Relaxed structures: amorphous In64Ge18Sn18 oxide

A learned potential made each cell by melting and quenching, and DFT then relaxed it at 0 K.

A cell of the glass, with its volume free (Ge7In24O64Sn7), relaxed in r2SCAN+rVV10:
102
Lattice="10.9394 0 0 0 10.9394 0 0 0 10.9394" pbc="T T T"
O 1.13 4.342 0.059
Sn 7.338 8.162 0.208
O 7.503 3.078 0.712
In 9.6 5.772 0.791
O 5.402 7.951 0.771
O 10.548 9.555 0.806
O 0.523 6.75 0.921
In 0.309 0.515 0.97
O 2.906 10.638 0.991
O 9.45 1.56 1.088
O 5.184 4.48 1.119
In 2.992 4.562 1.082
O 7.492 6.211 1.066
O 6.117 0.744 1.366
In 3.485 8.668 1.598
Ge 0.082 8.238 1.818
In 5.715 2.695 2.141
Ge 8.873 2.922 2.138
O 3.495 6.525 2.105
O 7.567 9.098 2.051
O 9.884 4.352 2.226
In 5.603 6.209 2.151
O 3.514 2.499 2.402
O 9.679 7.37 2.595
O 1.53 8.447 2.818
In 2.934 0.43 2.901
O 0.837 0.479 2.993
O 1.937 4.479 3.009
Sn 6.507 10.598 2.986
O 4.493 9.871 3.139
O 7.443 3.365 3.201
O 8.3 0.52 3.446
In 2.009 6.53 3.634
O 6.357 7.141 3.717
Sn 8.187 8.128 3.753
O 5.842 1.336 4.049
O 9.819 2.485 3.977
Ge 2.944 3.302 3.985
O 4.531 4.064 4.316
In 10.231 0.318 4.429
O 2.962 1.487 4.727
In 10.785 4.148 4.73
O 6.832 9.479 4.721
O 9.75 9.212 4.768
In 7.782 2.14 4.853
O 0.415 6.156 5.091
O 3.406 6.833 5.103
In 5.201 7.909 5.294
O 1.817 3.606 5.387
O 8.409 7.097 5.429
In 4.707 0.68 5.584
O 4.069 9.702 5.975
O 8.776 0.757 6.145
Sn 10.189 7.644 6.141
Sn 5.154 4.36 6.182
O 6.018 6.093 6.302
O 6.82 3.188 6.433
O 1.034 8.384 6.538
O 0.574 0.698 6.587
In 7.628 10.018 6.626
In 2.181 2.007 6.742
O 10.032 3.535 6.678
In 2.302 6.635 6.843
O 4.373 2.438 6.888
O 6.005 0.301 7.192
O 6.09 8.599 7.208
O 3.693 5.062 7.38
O 9.416 6.287 7.531
In 7.429 6.921 7.575
O 8.946 8.808 7.714
Ge 4.456 9.558 7.744
In 9.838 1.556 7.792
In 1.145 9.989 7.934
O 3.495 7.995 7.956
O 3.032 0.02 8.114
Sn 6.176 2.109 8.109
Sn 10.21 4.673 8.333
O 1.007 5.744 8.308
O 2.215 3.262 8.382
O 8.024 1.899 8.844
O 5.593 4.017 8.859
Ge 3.743 4.193 8.995
O 10.317 10.818 9.047
O 10.73 2.895 9.186
O 0.342 8.502 9.178
O 6.536 6.8 9.518
Ge 9.619 9.184 9.48
O 4.92 9.673 9.458
In 4.519 7.518 9.759
O 5.562 1.414 9.852
O 8.951 4.899 9.898
Ge 1.424 2.932 9.982
O 3.446 5.648 10.014
In 1.414 6.874 9.994
In 3.746 0.492 10.205
O 7.982 9.911 10.191
O 1.522 1.232 10.417
O 3.393 3.048 10.442
O 9.138 7.672 10.413
In 6.885 4.737 10.469
O 2.764 8.214 10.674
In 7.594 1.049 10.765

A cell of the glass, with its volume free (Ge6In24O62Sn7), relaxed in r2SCAN+rVV10:
99
Lattice="10.9108 0 0 0 10.9108 0 0 0 10.9108" pbc="T T T"
O 7.286 3.161 0.136
O 4.714 3.745 0.084
In 7.991 10.06 0.126
O 9.874 4.583 0.168
O 2.205 4.719 0.198
O 7.695 8.053 0.237
Sn 8.616 6.241 0.345
O 2.965 10.022 0.546
O 2.076 2.018 0.638
In 0.332 9.002 0.77
In 4.111 5.538 0.996
O 10.403 7.014 1.115
O 10.063 1.961 1.207
Ge 3.147 0.711 1.28
In 5.917 2.813 1.591
O 5.449 7.338 1.622
O 7.219 0.226 1.723
In 3.481 8.378 1.813
O 9.678 9.935 2.069
O 4.633 1.261 2.237
O 8.09 5.665 2.176
O 1.465 8.513 2.408
In 0.951 2.619 2.503
Sn 8.945 0.973 2.552
O 5.263 4.607 2.641
O 2.98 6.261 2.562
O 2.135 0.696 2.822
O 7.656 2.6 2.881
O 0.168 4.576 2.922
In 0.864 6.555 2.973
In 9.122 4.241 3.281
In 6.484 6.338 3.31
In 6.244 10.117 3.341
O 4.318 9.344 3.492
O 2.581 3.272 3.613
O 7.36 8.321 3.639
O 10.153 2.043 3.836
Sn 9.235 8.976 3.817
In 3.613 1.532 4.14
In 3.637 4.947 4.234
O 8.266 10.86 4.227
O 10.238 7.323 4.257
In 6.71 2.582 4.724
O 7.628 4.648 4.694
O 5.682 0.645 4.812
O 2.098 6.927 4.892
O 5.113 6.425 5.007
O 10.535 9.918 5.043
O 4.824 3.25 5.073
In 3.761 8.137 5.13
In 9.8 0.873 5.618
In 0.76 8.326 5.655
O 5.558 8.736 6.133
O 8.167 2.296 6.168
O 2.411 9.592 6.218
O 3.589 1.124 6.279
O 2.7 4.515 6.3
O 0.693 1.677 6.406
In 8.065 4.477 6.725
In 5.159 10.646 6.663
O 10.095 4.936 6.934
O 8.185 6.827 6.865
In 4.159 3.105 7.044
Sn 6.134 7.072 7.107
Sn 2.031 0.403 7.297
O 6.146 5.106 7.424
O 3.426 7.146 7.523
O 0.125 7.722 7.469
O 9.253 0.187 7.572
In 0.523 3.378 7.608
Ge 2.776 5.545 7.732
Ge 9.771 6.6 7.686
In 7.597 1.521 8.084
O 5.718 2.479 8.183
O 2.43 2.324 8.366
O 6.254 10.831 8.43
O 1.242 5.172 8.528
O 3.731 10.219 8.502
O 8.261 3.525 8.674
O 3.878 4.55 8.74
O 0.952 10.53 8.703
O 5.976 7.98 8.835
Ge 10.229 0.273 9.068
In 2.885 8.42 9.144
O 10.652 2.11 9.217
In 6.217 4.16 9.421
O 9.572 6.496 9.412
Ge 4.979 10.755 9.704
O 8.486 0.927 9.94
Sn 2.997 3.12 10.141
O 1.367 7.822 10.27
O 9.98 9.892 10.285
O 4.308 1.233 10.52
Sn 9.172 2.836 10.489
In 0.599 5.895 10.468
O 6.652 5.896 10.519
O 4.067 7.338 10.567
Ge 5.932 7.65 10.635
O 5.729 9.639 10.842

A cell of the glass, with its volume free (Ge7In24O62Sn6), relaxed in r2SCAN+rVV10:
99
Lattice="10.8114 0 0 0 10.8114 0 0 0 10.8114" pbc="T T T"
O 5.688 3.697 0.003
In 1.399 9.915 0
O 2.591 8.045 0.101
In 3.756 4.627 0.33
O 7.489 0.555 0.358
O 2.053 1.048 0.422
O 8.449 8.455 0.93
O 8.25 3.491 1.142
O 9.771 5.369 1.056
In 9.253 10.499 1.213
O 4.929 1.136 1.312
Ge 1.106 2.347 1.28
In 10.377 7.375 1.425
O 5.109 8.455 1.46
In 6.632 2.285 1.574
O 10.502 1.32 1.718
O 2.779 3.182 1.69
O 0.244 9.383 1.718
O 6.796 5.727 2.018
O 3.641 5.754 2.082
In 3.056 7.733 2.236
Ge 8.44 5.016 2.262
In 6.993 7.818 2.486
In 4.885 10.271 2.542
O 0.458 3.428 2.622
O 1.168 6.871 2.616
O 2.842 9.698 2.683
O 7.009 9.882 2.937
O 8.927 6.784 3.002
In 1.682 4.953 3.051
O 5.531 3.323 3.157
O 7.691 1.565 3.507
In 5.147 5.384 3.515
In 9.802 2.262 3.555
In 0.986 10.12 3.597
In 3.617 2.388 3.668
O 9.665 10.788 3.658
O 8.612 4.112 3.77
O 5.586 7.394 4.104
O 4.701 0.682 4.151
O 1.81 1.189 4.269
Ge 8.003 10.565 4.252
O 3.164 4.411 4.452
In 9.856 7.141 4.773
In 6.887 3.012 4.883
O 0.458 5.44 4.979
O 3.097 7.315 4.999
O 0.461 8.647 5.005
O 8.35 8.854 5.076
O 6.067 5.011 5.387
O 10.415 2.521 5.54
O 7.302 0.295 5.801
O 5.051 2.526 6.017
Sn 2.189 5.781 5.986
Sn 4.816 7.443 6.075
In 5.112 0.505 6.168
In 1.228 1.435 6.257
O 8.872 6.068 6.281
In 10 4.294 6.443
O 5.526 9.329 6.476
O 7.967 3.701 6.569
Ge 7.229 5.398 6.678
O 10.478 0.042 6.878
O 3.086 0.171 6.913
Sn 7.511 9.172 6.878
O 2.076 3.874 6.957
O 3.923 5.819 7.025
In 0.119 8.829 7.043
O 6.606 7.112 7.058
O 1.072 6.899 7.291
In 4.357 3.835 7.389
O 9.048 8.332 7.831
O 6.195 4.645 8.133
O 3.829 8.174 8.086
Ge 3.08 9.763 8.159
O 0.921 1.796 8.33
O 8.052 10.768 8.277
O 10.486 4.564 8.541
Sn 9.876 0.92 8.604
O 1.424 9.338 8.625
O 5.563 0.957 8.915
Sn 1.474 3.648 8.906
O 3.469 3.095 9.241
O 8.813 2.422 9.322
In 1.597 7.084 9.279
O 6.601 9.037 9.518
Ge 6.876 0.042 9.593
Ge 6.331 5.045 9.845
In 8.56 7.803 9.751
O 3.592 10.212 9.8
O 2.207 5.254 9.91
O 7.995 5.639 9.85
O 10.245 10.506 10.12
O 5.069 6.199 10.227
O 10.59 7.504 10.165
In 4.698 8.264 10.187
In 3.997 1.4 10.321
Sn 9.427 4.046 10.295
O 0.501 3.263 10.681

A cell of the glass, with its volume free (Ge7In24O64Sn7), relaxed in r2SCAN+rVV10:
102
Lattice="11.0688 0 0 0 11.0688 0 0 0 11.0688" pbc="T T T"
O 10.296 6.984 0.121
O 8.895 9.94 0.132
O 10.187 4.289 0.209
In 4.14 5.136 0.214
O 4.285 0.576 0.305
In 10.845 9.097 0.31
O 4.988 7.148 0.395
In 8.114 0.749 0.715
Ge 2.89 1.78 0.758
In 6.843 8.03 0.991
O 1.579 8.131 0.997
O 6.536 2.251 1.12
In 0.976 6.196 1.071
O 1.246 2.591 1.343
O 0.91 10.565 1.383
O 9.687 1.783 1.49
O 5.382 4.752 1.936
O 2.769 5.308 1.926
O 6.869 10.603 1.891
In 9.858 3.745 2.211
Ge 6.501 3.508 2.337
In 5.132 0.593 2.42
O 8.34 7.829 2.413
Sn 0.182 0.905 2.511
O 3.361 1.823 2.501
O 7.962 4.44 2.592
O 0.1 5.274 2.701
In 2.135 9.14 2.746
O 4.07 9.984 2.945
O 5.81 7.453 3.034
In 1.953 3.708 3.144
In 4.28 5.923 3.343
In 8.108 9.721 3.346
O 9.826 10.908 3.473
O 0.074 2.59 3.65
O 6.108 2.378 3.66
In 7.468 6.35 3.762
O 0.415 8.349 3.812
O 3.256 7.611 3.96
O 1.452 10.906 4.039
O 3.629 4.114 4.421
Sn 4.865 8.838 4.418
In 11.013 6.457 4.469
O 6.47 10.112 4.626
O 6.01 5.098 4.79
O 9.034 5.641 4.848
Sn 10.856 9.928 4.982
O 1.049 4.703 5.073
O 9.064 8.972 5.127
Sn 5.446 3.193 5.388
O 6.075 7.74 5.733
In 2.602 0.462 5.817
O 4.641 1.266 5.767
In 0.062 2.664 5.762
O 3.636 9.648 5.857
O 2.095 2.47 6.048
O 11.061 0.599 6.093
Sn 2.656 4.463 6.28
In 7.453 9.212 6.38
O 10.658 6.628 6.525
O 9.508 3.395 6.737
O 3.222 6.473 6.718
O 0.508 9.085 6.687
In 5.342 6.118 6.761
O 6.789 2.235 6.86
Sn 9.178 5.328 6.866
O 4.558 4.098 6.954
Ge 5.665 0.892 7.197
In 2.565 8.543 7.254
O 7.267 5.303 7.409
O 6.275 10.389 7.625
O 2.146 10.834 7.822
O 8.959 0.139 7.899
O 1.655 4.42 8.015
O 8.526 8.39 8.017
Sn 10.506 7.947 8.062
In 0.04 0.126 8.172
In 8.59 2.211 8.337
O 4.662 1.301 8.594
O 1.333 7.38 8.632
O 9.899 6.023 8.748
O 5.928 6.851 8.697
O 10.628 2.012 8.981
Ge 2.035 5.824 8.983
O 3.79 8.956 9.05
Ge 6.94 5.326 9.244
O 10.92 9.461 9.342
In 7.867 10.036 9.285
O 8.322 4.119 9.435
In 3.36 10.973 9.51
O 3.609 6.28 9.578
Ge 4.917 7.824 9.811
O 7.347 1.175 9.859
O 5.657 4.341 9.894
In 5.539 2.277 10.248
In 0.679 3.055 10.285
O 6.267 9.033 10.306
O 1.928 1.223 10.379
Ge 9.389 5.616 10.415
O 1.513 5.009 10.485
O 7.718 6.26 10.645
O 3.712 3.126 11.016

A cell of the glass, with its volume free (Ge7In24O64Sn7), relaxed in r2SCAN+rVV10:
102
Lattice="10.8882 0 0 0 10.8882 0 0 0 10.8882" pbc="T T T"
O 6.039 2.97 0.087
O 1.505 9.327 0.181
O 4.893 5.608 0.289
In 6.38 7.213 0.3
O 8.373 1.081 0.489
O 4.579 8.422 0.544
O 2.92 2.299 0.731
O 6.033 0.121 0.932
In 10.729 8.183 0.866
O 8.029 8.606 0.852
In 1.849 0.217 1.111
In 10.142 2.32 1.297
O 7.356 5.49 1.305
In 3.334 6.566 1.28
O 0.885 3.754 1.833
O 9.769 6.409 1.838
In 5.815 4.172 1.868
Ge 7.302 1.101 1.967
O 1.47 7.046 2.036
O 3.544 0.256 2.19
Ge 2.539 3.21 2.2
In 4.905 9.635 2.334
O 3.736 4.505 2.388
O 0.448 0.973 2.484
O 6.331 8.144 2.549
O 9.866 9.351 2.548
Ge 8.066 8.919 2.674
O 6.082 2.157 2.761
O 8.693 2.155 2.78
In 0.338 5.439 3.068
O 7.534 10.605 3.113
In 8.243 5.891 3.207
O 3.914 7.639 3.188
O 1.686 9.592 3.485
O 2.638 2.528 3.822
O 9.559 4.342 3.754
O 6.387 5.214 3.85
Sn 10.833 10.505 3.937
Sn 2.015 7.635 3.993
O 8.152 7.812 4.134
In 3.118 0.438 4.212
O 2.052 5.554 4.266
O 4.982 10.512 4.347
In 5.782 7.272 4.426
Ge 9.163 2.736 4.498
O 0.06 7.11 4.497
In 6.176 1.299 4.793
O 9.751 1.05 4.979
In 3.426 4.285 4.967
O 7.611 2.838 5.276
O 1.535 0.376 5.488
O 4.989 2.947 5.531
O 4.694 5.876 5.687
O 2.797 8.307 5.714
O 10.478 9.536 5.714
O 10.311 3.307 5.936
In 6.531 4.464 6.136
In 9.993 7.37 6.308
O 6.995 0.206 6.352
O 5.719 8.298 6.398
O 7.757 6.117 6.459
In 0.956 1.974 6.592
O 2.651 3.181 6.701
In 8.891 10.545 6.659
O 4.183 0.819 6.9
In 1.591 9.573 6.886
Sn 3.982 7.286 7.015
Ge 4.232 2.533 7.299
O 8.644 8.56 7.376
Ge 9.869 3.959 7.562
In 5.521 10.28 7.575
O 10.485 5.587 7.656
O 2.751 5.85 7.658
O 0.691 7.943 7.754
O 5.368 3.834 7.876
Sn 7.095 7.395 7.91
O 8.211 3.683 7.983
O 0.896 0.235 8.131
O 3.543 9.118 8.066
O 0.18 2.892 8.347
O 5.249 6.661 8.478
O 9.055 0.708 8.594
Sn 1.187 6.327 8.882
O 3.691 2.496 9.12
O 6.465 9.058 9.062
O 6.277 0.909 9.197
In 4.149 5.005 9.256
Ge 10.561 0.166 9.401
In 7.73 2.476 9.618
O 7.682 6.57 9.66
In 1.719 2.783 9.792
O 2.076 4.741 9.969
O 2.702 7.109 10.076
Sn 3.238 8.998 10.05
O 9.877 9.702 10.248
O 3.414 0.07 10.272
O 10.701 6.694 10.269
In 7.734 10.182 10.271
O 0.441 1.285 10.609
Sn 4.837 1.407 10.587
O 9.311 3.528 10.677
In 9.067 5.561 10.845

A cell of the glass, with its volume free (Ge6In24O62Sn7), relaxed in r2SCAN+rVV10:
99
Lattice="10.8464 0 0 0 10.8464 0 0 0 10.8464" pbc="T T T"
O 10.807 3.13 0.036
O 6.068 6.393 0.134
Sn 4.042 10.792 0.117
In 9.738 1.271 0.222
In 4.002 5.989 0.159
In 0.048 5.51 0.467
O 0.199 7.641 0.572
Ge 1.724 2.646 0.659
O 7.795 1.212 1.035
In 5.958 2.618 1.07
O 2.219 4.309 1.101
O 7.63 8.377 1.121
O 3.141 1.517 1.19
O 2.598 9.51 1.202
O 7.476 4.143 1.28
Sn 9.579 8.759 1.285
O 5.145 10.521 1.823
O 10.124 10.594 1.817
O 4.87 4.296 1.885
O 3.168 6.554 2.019
O 0.713 2.032 2.092
O 10.699 5.117 2.421
In 6.133 8.772 2.553
Ge 7.742 0.849 2.748
Sn 3.12 4.675 2.94
In 6.537 4.999 2.991
In 2.834 8.413 3.009
In 4.041 0.999 3.112
O 6.253 1.819 3.097
O 9.913 7.915 3.081
In 10.278 3.321 3.305
O 7.655 10.046 3.313
In 0.608 0.349 3.36
O 6.708 6.929 3.467
O 8.939 1.73 3.667
O 3.229 2.825 3.774
O 2.506 10.477 3.885
O 4.635 8.699 4.054
In 0.006 6.3 4.151
O 1.687 4.835 4.53
O 9.282 4.812 4.546
O 4.197 5.631 4.459
In 8.994 8.93 4.623
O 6.814 3.855 4.707
O 1.907 7.393 4.715
O 0.366 2.116 4.795
O 10.462 10.293 4.958
O 4.825 0.889 5.052
In 5.61 7.22 5.279
Sn 6.403 2.02 5.44
In 2.146 2.797 5.607
Ge 2.875 5.873 5.714
O 7.388 8.283 5.733
O 10.016 7.375 5.818
In 3.515 10.331 5.833
O 7.578 0.395 5.861
In 9.653 1.163 5.913
Ge 8.218 4.455 5.922
O 8.345 2.755 6.441
O 6.909 5.646 6.498
O 3.321 4.211 6.668
In 0.886 8.021 6.746
O 2.593 1.139 6.794
O 4.308 6.637 6.84
O 5.104 9.386 6.832
O 1.654 6.063 7.033
O 2.548 9.051 7.079
Sn 7.017 9.738 7.114
O 5.727 2.672 7.219
O 9.249 5.108 7.319
In 8.481 7.051 7.382
O 9.004 9.284 7.496
O 10.66 0.463 7.623
O 0.854 3.08 7.651
In 5.303 4.717 7.665
In 4.114 8.322 8.348
Sn 2.133 4.52 8.42
O 6.868 7.912 8.395
Sn 1.591 1.124 8.517
O 0.323 8.593 8.709
In 9.923 3.843 8.846
Ge 10.086 9.999 8.764
O 6.937 10.776 8.778
In 6.803 1.982 8.885
O 8.82 2.159 9.338
O 3.919 4.796 9.268
O 6.636 4.136 9.376
O 0.612 5.298 9.382
O 2.836 10.52 9.362
O 2.943 7.288 9.731
O 2.29 2.568 9.761
O 0.369 0.177 9.988
In 7.008 9.066 10.117
O 8.943 5.589 10.226
O 4.965 9.145 10.204
O 9.069 9.711 10.245
In 1.641 8.797 10.348
O 5.303 1.531 10.354
Ge 7.295 5.193 10.644
